Relaxed structures from a DFT study of P on Si's site next to a vacancy of O in HfSiO4 (I41/amd)

They can include metastable forms and reference structures, such as a clean host or a free molecule. Learned potentials proposed many of the starting structures, and made any amorphous part.

A periodic cell (Hf30O119PSi29, charge +1), relaxed in HSE06:
179
Lattice="9.8859 3.2953 8.9375 3.2953 -9.8859 -8.9375 -3.2953 9.8859 -8.9375" pbc="T T T"
O 0 1.211 -15.976
Si 0 0.002 -14.894
O 1.214 -3.285 -14.48
O 1.213 0.005 -13.818
Hf 3.291 -0.001 -13.405
Si -0.006 3.298 -13.411
O 3.3 -2.081 -12.991
O 3.298 2.086 -12.988
O -0.003 2.088 -12.33
O -0.002 4.51 -12.334
Si 3.295 -3.294 -11.915
Hf -0.001 0.012 -11.911
Si 3.307 3.298 -11.912
O 2.085 0.004 -11.501
O 4.515 0.011 -11.506
O -2.089 6.59 -11.504
O 4.543 3.326 -10.859
O 2.079 -3.293 -10.841
O 4.509 -3.297 -10.841
O 2.098 3.292 -10.832
Si 3.291 -6.592 -10.432
Si 3.3 0.005 -10.428
Hf 6.59 3.24 -10.356
Hf -0.002 3.299 -10.428
O 6.59 -1.221 -10.028
O -0.01 1.218 -10.001
O 6.59 1.194 -10.035
O 0.001 5.379 -10.015
O 3.298 -7.806 -9.358
O 3.289 -5.38 -9.357
O 3.297 -1.208 -9.353
O 3.307 1.22 -9.355
O 3.292 5.373 -9.359
Hf 3.297 -3.294 -8.939
Si 6.591 -0.021 -8.943
Hf 3.281 3.298 -8.929
Si 0 6.591 -8.938
O 1.21 -3.291 -8.525
O 5.38 -3.3 -8.522
O 1.209 3.295 -8.519
O 5.385 3.284 -8.519
O 7.796 3.285 -8.519
O 5.38 -6.592 -7.854
O 1.209 0.006 -7.851
O 5.379 -0.003 -7.869
O 7.802 -0.003 -7.869
O -1.213 6.591 -7.861
O 1.214 6.589 -7.862
Hf 3.292 -6.591 -7.459
Hf 3.296 -0.001 -7.45
Hf 3.297 6.59 -7.457
Si 6.593 -3.301 -7.447
Si -0.007 3.294 -7.445
Si 6.59 3.286 -7.428
O 3.289 -4.51 -7.039
O 3.293 -2.083 -7.037
O 3.296 2.082 -7.034
O 9.886 2.084 -7.034
O 3.298 4.505 -7.038
O 6.597 -4.512 -6.366
O 6.597 -2.088 -6.369
O -0.009 2.082 -6.365
O 6.59 2.073 -6.364
O -0.008 4.505 -6.367
O 6.591 4.501 -6.367
O 0.004 8.676 -6.368
Si 3.29 -3.297 -5.962
Hf 6.588 -0.005 -5.956
Si 3.299 3.294 -5.957
Hf 0.004 6.593 -5.958
Hf 6.591 6.583 -5.975
Hf 6.575 -6.592 -5.939
Hf 0.012 -0.001 -5.937
O 4.512 6.589 -5.56
O 8.672 6.592 -5.56
O 4.507 -6.591 -5.545
O 2.079 0.001 -5.541
O 4.505 -0.002 -5.546
O 8.672 0.007 -5.545
O 2.086 6.586 -5.547
O 2.079 -3.295 -4.884
O 4.504 -3.297 -4.886
O 8.684 -3.316 -4.864
O 2.085 3.296 -4.882
O 4.509 3.294 -4.879
O 8.674 3.297 -4.88
O 2.088 9.895 -4.878
Hf 6.575 -3.295 -4.471
Si 3.295 0.001 -4.466
Si 9.886 0.03 -4.475
Hf 0.014 3.299 -4.47
Hf 6.592 3.294 -4.459
Si 3.302 6.586 -4.477
O 6.593 -5.378 -4.054
O 6.597 -1.216 -4.054
O -0.005 1.213 -4.054
O 6.59 1.209 -4.052
O -0.008 5.378 -4.053
O 6.592 5.38 -4.061
O 6.587 7.803 -4.062
O 3.292 -1.212 -3.391
O 9.885 -1.192 -3.395
O 3.291 1.212 -3.388
O 9.886 1.224 -3.383
O 3.302 5.38 -3.393
O 3.301 7.806 -3.403
Hf 3.291 -3.294 -2.978
Hf 9.885 -3.196 -3.009
Si 6.592 -0.002 -2.977
Hf 3.299 3.294 -2.974
Si 6.591 6.592 -2.984
Hf 3.295 9.864 -3.007
O 5.382 -3.295 -2.572
O 7.812 -3.306 -2.573
O 11.96 -3.305 -2.574
O 1.21 3.297 -2.569
O 5.379 3.295 -2.563
O 7.804 3.298 -2.562
O 5.369 9.896 -2.569
O 1.194 -0.003 -1.894
O 5.379 -0.003 -1.901
O 7.807 -0.003 -1.903
O 5.379 6.591 -1.905
O 7.802 6.593 -1.904
Si 6.594 -3.299 -1.495
Hf 3.294 -0.001 -1.488
Hf 9.886 0.025 -1.471
Si 6.592 3.296 -1.487
Hf 3.298 6.58 -1.489
Si 6.584 9.889 -1.491
O 9.886 -4.528 -1.199
O 3.293 -2.083 -1.076
O 9.886 -2.094 -1.098
O 3.303 2.081 -1.065
O 9.875 2.093 -1.061
O 3.306 4.502 -1.066
O 6.597 -2.087 -0.419
O 6.592 2.085 -0.408
O 6.59 4.505 -0.406
O 6.586 8.678 -0.413
O 6.578 11.106 -0.418
Si 9.885 -3.338 -0.051
Hf 0.013 0.003 0.008
Hf 6.589 -0.003 -0.003
Si 3.302 3.291 0.014
Si 9.878 3.305 0.017
Hf 6.59 6.592 -0.006
O 2.085 0.002 0.418
O 4.509 0 0.415
O 8.674 0.002 0.413
O 4.51 6.587 0.415
O 8.669 6.592 0.415
O 8.677 -3.344 1.032
O 11.094 -3.344 1.032
O 4.509 3.292 1.109
O 8.67 3.297 1.111
Si 3.299 0.003 1.493
Si 9.885 0 1.491
Hf 6.589 3.288 1.486
Hf 6.591 9.887 1.487
O 6.595 -1.209 1.903
O 6.59 1.219 1.902
O 6.59 5.365 1.91
O 6.59 7.798 1.912
O 9.884 -1.223 2.554
O 3.301 1.216 2.572
O 9.88 1.211 2.572
Si 6.591 0.007 2.975
Si 6.59 6.579 2.976
O 5.422 3.295 3.463
O 7.756 3.294 3.463
O 7.799 0.01 4.059
O 7.791 6.57 4.074
Hf 9.889 -0.004 4.469
P 6.589 3.478 4.536
O 9.881 2.085 4.887
O 6.59 2.213 5.501
Si 9.872 3.298 5.963
O 8.636 3.326 7.016

A periodic cell (Hf30O119PSi29, charge -1), relaxed in HSE06:
179
Lattice="9.8859 3.2953 8.9375 3.2953 -9.8859 -8.9375 -3.2953 9.8859 -8.9375" pbc="T T T"
Hf 0.002 0.004 -17.82
O -0.002 1.229 -15.947
Si -0.003 0.023 -14.859
O 1.206 -3.29 -14.465
O 1.213 0.029 -13.791
Hf 3.294 -0.002 -13.397
Si 0.009 3.289 -13.417
O 3.287 -2.071 -12.972
O 3.31 2.085 -12.997
O 0.001 2.085 -12.333
O 0.028 4.501 -12.344
Si 3.283 -3.304 -11.914
Si 3.315 3.296 -11.921
O 2.079 0.007 -11.49
O 4.503 0.002 -11.5
O -2.049 6.435 -11.548
O 2.099 3.293 -10.853
O 2.074 -3.293 -10.822
O 4.496 -3.303 -10.833
O 4.527 3.29 -10.844
Si 3.293 -6.614 -10.443
Si 3.295 -0.001 -10.421
Hf 0.007 3.309 -10.448
Hf 6.621 3.284 -10.439
O 6.552 -1.227 -10.006
O -0.002 1.232 -10.004
O 6.614 1.196 -10.012
O 0.034 5.383 -10.021
O 3.296 -7.82 -9.356
O 3.286 -5.395 -9.358
O 3.3 1.215 -9.352
O 3.312 5.383 -9.357
O 3.298 -1.215 -9.348
Hf 3.291 -3.3 -8.937
Si -0.002 0.023 -8.914
Si 6.582 -0.014 -8.931
Hf 3.303 3.295 -8.948
Si 0.002 6.587 -8.933
O 1.221 3.344 -8.564
O 5.374 -3.311 -8.523
O 1.207 -3.233 -8.479
O 5.386 3.281 -8.529
O 7.806 3.317 -8.519
O 5.379 -6.592 -7.867
O 1.224 0.014 -7.863
O 5.365 0.006 -7.859
O 1.227 6.607 -7.874
O 7.779 -0.021 -7.839
O -1.196 6.58 -7.844
Hf 3.301 -6.588 -7.459
Si 6.592 -3.294 -7.453
Si -0.002 3.364 -7.503
Hf 3.291 6.594 -7.454
Hf 3.28 -0.006 -7.442
Si 6.59 3.289 -7.448
O 3.295 -4.512 -7.04
O 3.318 -2.088 -7.036
O 3.286 2.082 -7.04
O 9.882 2.102 -6.971
O 3.311 4.507 -7.044
O -0.012 2.117 -6.499
O 6.599 -4.509 -6.379
O 6.578 -2.087 -6.37
O 6.6 2.08 -6.369
O 0.01 4.538 -6.4
O 6.585 4.501 -6.373
O -0.009 8.677 -6.362
Hf 6.605 -6.59 -5.963
Si 3.303 -3.299 -5.962
Hf 6.587 -0.004 -5.956
Si 3.3 3.295 -5.966
Hf 6.59 6.57 -5.982
Hf -0.002 0.146 -5.855
Hf -0.01 6.579 -5.939
O 4.517 -6.592 -5.552
O 2.083 6.589 -5.555
O 4.506 6.587 -5.55
O 2.083 -0.05 -5.535
O 4.504 0.007 -5.533
O 8.659 -0.002 -5.524
O 8.675 6.591 -5.548
O 2.084 -3.303 -4.897
O 4.513 -3.307 -4.885
O 8.669 -3.286 -4.895
O 2.094 3.303 -4.893
O 4.513 3.282 -4.89
O 8.667 3.32 -4.854
O 2.081 9.88 -4.883
Hf 6.596 -3.294 -4.468
Si 3.287 -0.011 -4.46
Si 9.878 0.007 -4.456
Hf -0.002 3.198 -4.495
Hf 6.585 3.285 -4.456
Si 3.289 6.579 -4.476
O 0 1.27 -4.223
O 6.604 -5.376 -4.057
O -0.008 5.389 -4.056
O 6.58 5.36 -4.059
O 6.585 7.754 -4.113
O 6.59 -1.214 -4.044
O 6.588 1.21 -4.042
O 9.898 -5.383 -3.387
O 3.299 -1.228 -3.39
O 9.876 -1.2 -3.374
O 3.284 1.199 -3.382
O 9.879 1.222 -3.377
O 3.298 5.369 -3.398
O 3.269 7.788 -3.399
Hf 3.296 -3.313 -2.982
Hf 9.904 -3.288 -2.992
Si 6.586 -0.003 -2.967
Hf 3.278 3.285 -2.987
Hf 9.88 3.304 -2.954
Si 6.583 6.576 -2.992
Hf 3.296 9.863 -2.983
O 5.392 -3.29 -2.565
O 7.818 -3.292 -2.568
O 11.958 -3.299 -2.564
O 1.22 3.29 -2.562
O 5.368 3.297 -2.565
O 7.794 3.304 -2.553
O 5.342 9.729 -2.61
O 1.184 -0.175 -1.905
O 5.369 -0.007 -1.896
O 7.797 0.01 -1.883
O 5.369 6.61 -1.925
O 7.803 6.607 -1.936
Si 6.589 10.124 -1.57
Si 6.605 -3.287 -1.492
Hf 3.27 -0.013 -1.496
Hf 9.882 0.021 -1.463
Si 6.577 3.326 -1.48
Hf 3.284 6.585 -1.494
O 9.901 -4.507 -1.08
O 3.27 -2.089 -1.076
O 9.886 -2.065 -1.058
O 3.284 2.072 -1.075
O 9.884 2.106 -1.064
O 3.297 4.503 -1.079
O 6.585 8.783 -0.467
O 6.609 -2.074 -0.415
O 6.575 2.105 -0.41
O 6.578 4.55 -0.425
O 6.586 11.108 -0.225
Si 9.89 -3.294 -0.006
Hf 6.584 0.018 0.009
Si 3.297 3.29 -0.004
Hf 6.588 6.7 -0.045
O 2.081 0.023 0.424
O 4.502 -0.012 0.413
O 4.504 6.61 0.402
O 8.67 6.668 0.362
O 8.674 0.07 0.458
O 8.679 -3.3 1.073
O 11.1 -3.3 1.075
O 4.507 3.296 1.075
O 8.658 3.31 1.072
Si 3.298 0 1.497
Si 9.883 0.08 1.547
Hf 6.604 3.321 1.484
Hf 6.589 9.889 1.484
O 6.592 -1.207 1.899
O 6.563 1.22 1.901
O 6.6 5.389 1.894
O 6.579 7.81 1.878
O 9.884 -1.198 2.561
O 3.303 1.216 2.568
O 9.886 1.239 2.709
Si 6.584 0.007 2.974
Si 6.586 6.599 2.962
O 5.384 3.312 3.399
O 7.804 3.251 3.4
O 7.803 -0.001 4.041
O 7.789 6.618 4.042
Hf 9.885 -0.112 4.468
Si 6.601 3.291 4.475
O 6.59 2.071 5.546
P 9.887 2.306 6.242
O 8.704 3.123 7.03

A periodic cell (Hf30O119PSi29, charge -3), relaxed in HSE06:
179
Lattice="9.8859 3.2953 8.9375 3.2953 -9.8859 -8.9375 -3.2953 9.8859 -8.9375" pbc="T T T"
O 0.002 1.228 -15.967
O 1.21 -3.294 -14.475
O 1.196 -0.004 -13.83
Hf 3.28 0.007 -13.431
Si 0.015 3.284 -13.42
O 3.286 -2.048 -12.983
O 3.3 2.081 -13.013
O -0.003 2.067 -12.349
O 0.048 4.48 -12.327
Si 3.286 -3.274 -11.915
Si 3.307 3.29 -11.925
O 2.082 0.008 -11.51
O 4.507 -0.001 -11.516
O -2.02 6.261 -11.385
O 2.081 3.273 -10.867
O 2.074 -3.277 -10.829
O 4.499 -3.293 -10.837
O 4.496 3.3 -10.839
Si 3.302 -6.585 -10.452
Si 3.301 -0.004 -10.437
Hf 0.008 3.29 -10.44
Hf 6.679 3.304 -10.397
O 6.556 -1.234 -9.987
O 0.001 1.22 -10.016
O 6.593 1.193 -10.005
O 0.081 5.358 -9.997
O 3.351 -7.797 -9.379
O 3.284 -5.377 -9.356
O 3.312 -1.221 -9.364
O 3.31 1.212 -9.369
O 3.295 5.388 -9.351
Hf 3.316 3.297 -8.965
Hf 3.282 -3.301 -8.926
Si 0 0.014 -8.911
Si 6.585 -0.01 -8.929
Si 0.014 6.584 -8.944
O 1.231 3.324 -8.56
O 5.373 -3.308 -8.52
O 1.202 -3.223 -8.486
O 5.365 3.309 -8.496
O 7.796 3.287 -8.416
O 5.391 -6.579 -7.873
O 1.248 0.001 -7.903
O 5.377 0.001 -7.854
O -1.208 6.583 -7.879
O 1.222 6.633 -7.864
O 7.794 -0.003 -7.846
Hf 3.306 -6.625 -7.471
Hf 3.279 0.009 -7.459
Si 0.015 3.344 -7.489
Si 6.588 -3.3 -7.447
Si 6.558 3.305 -7.406
Hf 3.299 6.6 -7.444
O 3.309 -4.523 -7.052
O 3.32 2.106 -7.063
O 3.305 -2.095 -7.017
O 9.883 2.057 -7.035
O 3.303 4.529 -7.036
O 0.012 2.129 -6.459
O 6.604 -4.515 -6.379
O 6.592 -2.088 -6.372
O 0.013 4.565 -6.428
O -0.057 8.682 -6.403
O 6.555 2.085 -6.337
O 6.554 4.522 -6.337
Hf 6.609 -6.595 -5.974
Si 3.313 -3.327 -5.957
Hf 6.596 0.002 -5.952
Si 3.309 3.306 -5.973
Si 9.875 3.289 -5.994
Hf -0.008 6.6 -5.955
Hf 6.596 6.632 -5.949
Hf 0.038 0.127 -5.679
O 4.523 -6.594 -5.555
O 2.18 0.083 -5.621
O 4.557 0.008 -5.535
O 8.671 -0.005 -5.529
O 2.08 6.609 -5.545
O 4.502 6.601 -5.538
O 8.683 6.591 -5.546
O 2.132 -3.406 -4.862
O 4.542 -3.326 -4.9
O 8.662 -3.301 -4.882
O 2.106 3.329 -4.899
O 4.512 3.287 -4.884
O 8.666 3.287 -4.895
O 2.059 9.879 -4.901
Hf 6.597 -3.299 -4.461
Si 3.324 -0.006 -4.485
Si 9.885 -0.004 -4.458
Hf 0.002 3.266 -4.511
Hf 6.59 3.301 -4.458
Si 3.289 6.598 -4.465
O 6.596 -5.381 -4.062
O 0.015 1.405 -4.147
O -0.008 5.43 -4.069
O 6.598 7.786 -4.077
O 6.606 -1.216 -4.043
O 6.603 1.211 -4.031
O 6.587 5.372 -4.037
O 9.866 -5.36 -3.395
O 3.408 -1.237 -3.432
O 9.875 -1.207 -3.375
P 0.421 -1.035 -3.429
O 3.287 1.198 -3.396
O 9.883 1.214 -3.387
O 3.302 5.382 -3.394
O 3.266 7.801 -3.384
Hf 3.286 -3.324 -2.985
Hf 9.908 -3.3 -2.97
Si 6.586 -0.006 -2.963
Hf 3.276 3.29 -2.994
Hf 9.883 3.295 -2.979
Si 6.591 6.598 -2.979
Hf 3.308 9.896 -2.971
O 5.387 -3.304 -2.57
O 7.809 -3.282 -2.559
O 5.371 3.29 -2.566
O 7.799 3.296 -2.559
O 1.232 3.364 -2.565
O 11.952 -3.239 -2.548
O 5.346 9.685 -2.504
O 1.183 -0.315 -2.094
O 5.368 -0.01 -1.896
O 7.797 0 -1.88
O 5.375 6.597 -1.903
O 7.803 6.577 -1.905
Si 6.594 -3.289 -1.49
Hf 3.234 -0.032 -1.544
Hf 9.878 0.027 -1.453
Si 6.581 3.293 -1.486
Hf 3.291 6.589 -1.49
Si 6.594 9.805 -1.483
O 9.869 -4.476 -1.068
O 3.296 -2.108 -1.104
O 3.278 2.073 -1.094
O 9.885 2.105 -1.084
O 3.316 4.505 -1.078
O 9.879 -2.045 -1.039
O 6.596 -2.075 -0.412
O 6.57 2.075 -0.42
O 6.572 4.509 -0.42
O 6.586 11.03 -0.421
O 6.553 8.635 -0.349
Si 9.884 -3.276 0.012
Hf 6.573 0.01 0.015
Si 3.307 3.283 -0.013
Hf 6.593 6.586 0.01
O 2.055 0 0.315
O 4.488 -0.016 0.407
O 4.502 6.584 0.414
O 8.677 6.633 0.385
O 8.671 0.078 0.455
O 8.634 3.298 1.029
O 8.669 -3.289 1.084
O 11.105 -3.31 1.075
O 4.517 3.278 1.068
Si 3.237 -0.001 1.436
Hf 6.631 3.294 1.504
Hf 6.59 9.894 1.487
Si 9.88 0.073 1.559
O 6.603 -1.205 1.911
O 6.573 1.212 1.911
O 6.588 5.383 1.904
O 6.579 7.804 1.921
O 9.889 -1.223 2.519
O 3.25 1.21 2.524
O 9.891 1.242 2.694
Si 6.595 0.006 2.996
Si 6.582 6.592 2.987
O 5.378 3.292 3.407
O 7.787 3.302 3.391
O 7.785 0.012 4.089
O 7.786 6.622 4.056
Si 6.602 3.298 4.49
Hf 9.925 0.056 4.58
O 6.573 2.076 5.55
O 8.579 3.331 7.176
Hf 9.784 3.263 8.729

A periodic cell (Hf30O119PSi29, charge +1), relaxed in DD-r2SCAN (26.9% exact exchange):
179
Lattice="9.8282 3.2761 8.9057 3.2761 -9.8282 -8.9057 -3.2761 9.8282 -8.9057" pbc="T T T"
O -0.001 1.206 -15.914
Si -0.001 0.001 -14.84
O 1.208 -3.267 -14.424
O 1.207 0.004 -13.772
Hf 3.272 -0.001 -13.357
Si -0.006 3.278 -13.362
O 3.281 -2.067 -12.94
O 3.279 2.071 -12.937
O -0.003 2.073 -12.29
O -0.002 4.484 -12.293
Si 3.275 -3.275 -11.872
Hf -0.001 0.01 -11.867
Si 3.286 3.278 -11.869
O 2.07 0.003 -11.455
O 4.49 0.011 -11.461
O -2.076 6.551 -11.459
O 2.065 -3.275 -10.806
O 4.484 -3.278 -10.806
O 2.083 3.272 -10.797
O 4.517 3.305 -10.823
Si 3.272 -6.555 -10.395
Si 3.281 0.004 -10.391
Hf -0.002 3.279 -10.39
Hf 6.551 3.221 -10.319
O 6.551 -1.217 -9.988
O -0.011 1.212 -9.961
O 6.552 1.187 -9.995
O 0.001 5.345 -9.975
O 3.278 -7.763 -9.328
O 3.269 -5.347 -9.327
O 3.277 -1.203 -9.323
O 3.287 1.214 -9.325
O 3.273 5.34 -9.329
Hf 3.278 -3.275 -8.907
Si 6.552 -0.022 -8.911
Hf 3.262 3.279 -8.897
Si 0 6.552 -8.905
O 1.204 -3.273 -8.49
O 5.346 -3.281 -8.487
O 1.203 3.275 -8.484
O 5.351 3.265 -8.485
O 7.752 3.265 -8.485
O 5.346 -6.554 -7.829
O 1.203 0.006 -7.826
O 5.346 -0.004 -7.844
O 7.758 -0.004 -7.844
O -1.208 6.553 -7.837
O 1.208 6.55 -7.838
Hf 3.273 -6.553 -7.432
Si 6.554 -3.283 -7.42
Hf 3.276 -0.001 -7.423
Si -0.007 3.274 -7.418
Si 6.552 3.266 -7.402
Hf 3.277 6.551 -7.43
O 3.269 -4.486 -7.01
O 3.273 -2.07 -7.007
O 3.276 2.068 -7.004
O 9.828 2.07 -7.005
O 3.278 4.48 -7.008
O 6.558 -2.075 -6.35
O 6.559 -4.488 -6.347
O -0.01 2.067 -6.346
O 6.552 2.059 -6.345
O -0.009 4.48 -6.348
O 6.552 4.476 -6.347
O 0.004 8.624 -6.349
Hf 6.552 6.544 -5.953
Hf 6.537 -6.554 -5.917
Si 3.271 -3.278 -5.941
Hf 0.011 -0.001 -5.916
Hf 6.549 -0.005 -5.934
Si 3.28 3.275 -5.935
Hf 0.003 6.554 -5.937
O 4.482 -6.553 -5.521
O 2.065 0.001 -5.517
O 4.48 -0.002 -5.521
O 8.62 0.006 -5.521
O 2.072 6.548 -5.523
O 4.486 6.551 -5.536
O 8.62 6.553 -5.535
O 2.065 -3.277 -4.87
O 4.479 -3.279 -4.872
O 8.631 -3.297 -4.852
O 2.071 3.277 -4.868
O 4.485 3.275 -4.865
O 8.621 3.276 -4.866
O 2.074 9.84 -4.864
Hf 6.537 -3.276 -4.455
Si 9.828 0.027 -4.458
Hf 0.013 3.28 -4.454
Si 3.282 6.549 -4.46
Si 3.275 0 -4.45
Hf 6.553 3.274 -4.443
O 6.553 -5.346 -4.035
O 6.558 -1.211 -4.035
O -0.004 1.207 -4.035
O 6.551 1.204 -4.033
O -0.008 5.345 -4.035
O 6.554 5.346 -4.042
O 6.548 7.759 -4.043
O 3.272 -1.207 -3.383
O 9.827 -1.19 -3.387
O 3.271 1.207 -3.379
O 9.828 1.216 -3.375
O 3.282 5.347 -3.384
O 3.282 7.763 -3.395
Hf 3.272 -3.276 -2.967
Hf 9.827 -3.186 -3
Si 6.553 -0.002 -2.966
Hf 3.28 3.275 -2.963
Si 6.552 6.553 -2.973
Hf 3.275 9.81 -2.996
O 5.349 -3.275 -2.558
O 7.768 -3.289 -2.56
O 11.888 -3.288 -2.56
O 1.204 3.278 -2.555
O 5.335 9.838 -2.555
O 5.346 3.276 -2.549
O 7.759 3.278 -2.549
O 1.189 -0.003 -1.89
O 5.345 -0.004 -1.898
O 7.762 -0.003 -1.9
O 5.346 6.552 -1.902
O 7.758 6.554 -1.901
Si 6.556 -3.28 -1.49
Hf 3.275 -0.001 -1.482
Hf 9.828 0.021 -1.467
Si 6.553 3.276 -1.481
Hf 3.278 6.541 -1.483
Si 6.545 9.832 -1.485
O 9.828 -4.504 -1.189
O 3.274 -2.069 -1.068
O 9.828 -2.082 -1.091
O 3.284 2.067 -1.057
O 9.817 2.078 -1.052
O 3.286 4.477 -1.057
O 6.559 -2.073 -0.421
O 6.554 2.071 -0.41
O 6.551 4.48 -0.408
O 6.547 8.625 -0.415
O 6.539 11.043 -0.42
Si 9.827 -3.318 -0.05
Hf 0.012 0.003 0.008
Hf 6.55 -0.004 -0.002
Si 3.283 3.272 0.015
Si 9.819 3.284 0.018
Hf 6.551 6.554 -0.006
O 2.071 0.001 0.421
O 4.485 0 0.419
O 8.621 0.001 0.416
O 4.486 6.548 0.418
O 8.616 6.553 0.418
O 8.624 -3.325 1.025
O 11.031 -3.325 1.025
O 4.484 3.272 1.102
O 8.618 3.277 1.104
Si 3.28 0.002 1.489
Si 9.826 -0.001 1.486
Hf 6.55 3.27 1.481
Hf 6.552 9.829 1.482
O 6.556 -1.203 1.901
O 6.552 1.215 1.901
O 6.551 5.332 1.908
O 6.551 7.755 1.909
O 9.825 -1.217 2.541
O 3.282 1.21 2.559
O 9.822 1.205 2.559
Si 6.553 0.009 2.965
Si 6.551 6.542 2.965
O 5.389 3.279 3.458
O 7.713 3.278 3.458
O 7.755 0.012 4.041
O 7.747 6.532 4.054
Hf 9.831 -0.005 4.453
P 6.55 3.458 4.522
O 9.823 2.071 4.874
O 6.551 2.2 5.479
Si 9.816 3.278 5.942
O 8.585 3.306 6.988

A periodic cell (Hf30O119PSi29, charge -1), relaxed in DD-r2SCAN (26.9% exact exchange):
179
Lattice="9.8282 3.2761 8.9057 3.2761 -9.8282 -8.9057 -3.2761 9.8282 -8.9057" pbc="T T T"
Hf 0.002 -0.002 -17.761
O -0.002 1.215 -15.887
Si -0.002 0.014 -14.807
O 1.2 -3.278 -14.41
O 1.207 0.02 -13.747
Si 0.009 3.262 -13.368
Hf 3.275 -0.009 -13.349
O 3.268 -2.066 -12.921
O 3.29 2.063 -12.946
O 0.002 2.063 -12.292
O 0.029 4.468 -12.303
Si 3.264 -3.293 -11.87
Si 3.295 3.268 -11.878
O 4.478 -0.006 -11.454
O -2.034 6.382 -11.498
O 2.065 -0.001 -11.444
O 2.06 -3.282 -10.786
O 4.472 -3.293 -10.797
O 2.085 3.266 -10.816
O 4.502 3.263 -10.808
Si 3.274 -6.582 -10.405
Si 3.275 -0.009 -10.382
Hf 0.007 3.281 -10.408
Hf 6.582 3.259 -10.402
O 6.511 -1.229 -9.965
O -0.002 1.218 -9.962
O 6.577 1.184 -9.972
O 0.037 5.342 -9.979
O 3.276 -7.783 -9.327
O 3.267 -5.369 -9.326
O 3.278 -1.218 -9.318
O 3.28 1.202 -9.321
O 3.293 5.343 -9.326
Hf 3.272 -3.289 -8.903
Si -0.002 0.014 -8.88
Si 6.544 -0.021 -8.899
Hf 3.284 3.269 -8.915
Si 0.002 6.541 -8.901
O 5.341 -3.301 -8.487
O 1.216 3.315 -8.526
O 5.353 3.255 -8.494
O 7.763 3.291 -8.487
O 1.201 -3.221 -8.443
O 5.346 -6.561 -7.842
O 1.218 0.004 -7.837
O 5.332 0 -7.834
O 7.736 -0.028 -7.815
O -1.191 6.534 -7.819
O 1.221 6.562 -7.848
Si -0.002 3.333 -7.473
Hf 3.282 -6.557 -7.432
Si 6.553 -3.283 -7.425
Hf 3.261 -0.013 -7.414
Si 6.553 3.263 -7.422
Hf 3.272 6.548 -7.426
O 3.275 -4.495 -7.008
O 3.3 -2.082 -7.005
O 3.267 2.061 -7.009
O 3.292 4.476 -7.014
O 9.824 2.08 -6.944
O -0.012 2.093 -6.474
O 6.56 -4.492 -6.359
O 6.539 -2.08 -6.35
O 6.563 2.06 -6.35
O 0.01 4.505 -6.38
O 6.548 4.47 -6.355
O -0.01 8.617 -6.344
Hf 6.551 6.527 -5.959
Hf 6.565 -6.559 -5.941
Si 3.283 -3.287 -5.939
Hf 6.549 -0.011 -5.934
Si 3.281 3.269 -5.943
Hf -0.01 6.534 -5.917
Hf -0.002 0.133 -5.828
O 4.491 -6.562 -5.528
O 2.072 -0.058 -5.511
O 4.481 0 -5.508
O 8.608 -0.009 -5.5
O 2.069 6.542 -5.531
O 4.482 6.542 -5.525
O 8.623 6.545 -5.523
O 2.069 -3.289 -4.881
O 4.488 -3.296 -4.87
O 8.617 -3.274 -4.881
O 2.08 3.278 -4.878
O 4.489 3.256 -4.876
O 2.067 9.815 -4.869
O 8.615 3.293 -4.842
Hf 6.558 -3.282 -4.451
Hf -0.002 3.176 -4.476
Si 3.27 6.533 -4.459
Si 3.269 -0.018 -4.443
Si 9.82 0 -4.44
Hf 6.548 3.259 -4.441
O 0 1.257 -4.197
O 6.547 7.704 -4.094
O 6.564 -5.35 -4.037
O 6.552 -1.216 -4.025
O 6.55 1.198 -4.023
O -0.008 5.346 -4.037
O 6.542 5.321 -4.04
O 9.839 -5.357 -3.378
O 3.282 -1.231 -3.381
O 9.817 -1.202 -3.365
O 3.267 1.186 -3.374
O 9.822 1.209 -3.369
O 3.279 5.329 -3.389
O 3.248 7.737 -3.39
Hf 3.279 -3.303 -2.969
Hf 9.846 -3.276 -2.981
Si 6.547 -0.009 -2.955
Hf 3.26 3.259 -2.976
Si 6.545 6.533 -2.981
Hf 3.275 9.797 -2.97
Hf 9.823 3.277 -2.942
O 5.359 -3.278 -2.551
O 7.774 -3.28 -2.553
O 5.336 3.271 -2.551
O 5.307 9.656 -2.592
O 11.887 -3.284 -2.549
O 1.215 3.267 -2.548
O 7.75 3.278 -2.539
O 1.178 -0.181 -1.909
O 5.335 -0.014 -1.893
O 7.753 0.003 -1.88
O 5.336 6.564 -1.921
O 7.76 6.561 -1.932
Si 6.55 10.052 -1.565
Si 6.567 -3.275 -1.485
Hf 3.251 -0.02 -1.492
Hf 9.824 0.014 -1.457
Si 6.539 3.299 -1.474
Hf 3.265 6.539 -1.488
O 9.843 -4.49 -1.071
O 3.249 -2.083 -1.067
O 3.265 2.051 -1.066
O 9.826 2.084 -1.056
O 3.279 4.471 -1.07
O 9.827 -2.058 -1.05
O 6.547 8.72 -0.467
O 6.571 -2.067 -0.416
O 6.536 2.084 -0.412
O 6.54 4.519 -0.426
O 6.548 11.036 -0.233
Si 9.833 -3.281 -0.005
Hf 6.546 0.011 0.01
Si 3.278 3.263 -0.003
Hf 6.549 6.652 -0.043
O 2.067 0.015 0.424
O 4.477 -0.02 0.416
O 4.479 6.564 0.406
O 8.618 6.619 0.367
O 8.622 0.063 0.462
O 8.626 -3.287 1.066
O 11.037 -3.288 1.068
O 4.482 3.268 1.068
O 8.606 3.281 1.067
Si 3.277 -0.008 1.491
Si 9.825 0.073 1.543
Hf 6.565 3.294 1.481
Hf 6.55 9.825 1.478
O 6.554 -1.208 1.898
O 6.523 1.208 1.9
O 6.561 5.349 1.893
O 6.54 7.759 1.876
O 9.826 -1.198 2.55
O 3.282 1.202 2.554
O 9.828 1.228 2.696
Si 6.545 0.001 2.965
Si 6.548 6.554 2.953
O 7.757 3.224 3.392
O 5.349 3.285 3.393
O 7.759 -0.006 4.025
O 7.745 6.574 4.025
Hf 9.828 -0.113 4.457
Si 6.561 3.264 4.46
O 6.55 2.05 5.523
P 9.829 2.291 6.21
O 8.652 3.098 6.995
